Relaxed structures: GaN/In0.125Al0.75Ga0.125N on GaN(0001)

Each layer is strained to the substrate's lattice, and an alloy is one quasirandom cell.

A superlattice of the two layers (Al19Ga26In3N48), relaxed in r2SCAN:
96
Lattice="6.364 0 0 -3.182 5.5114 0 0 0 30.7978" pbc="T T T"
N -0.001 1.808 0.634
N 3.181 1.828 0.612
N -1.606 4.583 0.654
N 1.605 4.583 0.655
Ga 1.593 0.909 1.285
Ga 4.769 0.909 1.285
Ga -0.001 3.656 1.264
Ga 3.181 3.655 1.299
N 1.594 0.911 3.243
N 4.77 0.911 3.243
N 0 3.663 3.231
N 3.182 3.66 3.251
Ga 0 1.829 3.873
Ga 3.182 1.826 3.887
Ga -1.588 4.582 3.873
Ga 1.588 4.582 3.872
N 0 1.83 5.834
N 3.182 1.829 5.844
N -1.59 4.585 5.833
N 1.59 4.585 5.833
Ga 1.589 0.91 6.47
Ga 4.775 0.909 6.47
Ga 0 3.666 6.469
Ga 3.182 3.669 6.469
N 1.59 0.914 8.43
N 4.776 0.914 8.43
N 0.001 3.671 8.429
N 3.183 3.674 8.429
Ga 0.001 1.836 9.067
Ga 3.183 1.834 9.053
Ga -1.589 4.589 9.067
Ga 1.591 4.589 9.068
N 0.002 1.841 11.028
N 3.183 1.838 11.008
N -1.587 4.592 11.028
N 1.59 4.592 11.029
Ga 4.769 0.923 11.65
Ga 1.598 0.923 11.65
Ga 0.001 3.675 11.673
Ga 3.184 3.669 11.652
N 1.604 0.929 13.603
N 4.764 0.929 13.603
N 0.001 3.678 13.649
N 3.184 3.667 13.605
Ga 0.002 1.817 14.242
Ga -1.609 4.611 14.242
Ga 1.612 4.611 14.239
Ga 3.184 1.841 14.277
N 0.002 1.692 16.188
N -1.718 4.676 16.188
N 1.721 4.676 16.184
N 3.183 1.842 16.269
Al 1.58 0.919 16.836
Al 4.787 0.918 16.832
In 0.002 3.68 16.836
Al 3.182 3.695 16.824
N 4.781 0.924 18.749
N 3.181 3.689 18.732
N 1.585 0.926 18.756
N 0.003 3.682 18.958
Al 3.186 1.853 19.319
Al -0.002 1.832 19.398
Al -1.61 4.604 19.377
Al 1.612 4.607 19.383
N 3.219 1.881 21.213
N -0.036 1.859 21.295
N -1.611 4.565 21.256
N 1.61 4.604 21.27
Ga 1.617 0.925 21.842
Al 4.749 0.92 21.835
Al -0.001 3.71 21.835
Al 3.181 3.682 21.865
N 4.663 0.841 23.701
N -0.003 3.83 23.746
N 1.695 0.843 23.763
N 3.18 3.711 23.774
In -0.012 1.837 24.412
Ga 3.188 1.841 24.436
Al -1.601 4.608 24.382
Al 1.596 4.616 24.37
N -1.719 4.671 26.282
N 1.719 4.677 26.274
N 3.184 1.837 26.436
N -0.002 1.696 26.526
Al 1.593 0.896 27.022
Al 4.771 0.897 27.028
In 0.002 3.72 27.023
Al 3.18 3.698 26.967
N 1.6 0.89 28.934
N 4.762 0.889 28.937
N 3.18 3.673 28.901
N -0.001 3.667 29.139
Al -0.001 1.8 29.537
Al 3.181 1.827 29.506
Al -1.608 4.586 29.569
Al 1.606 4.585 29.571
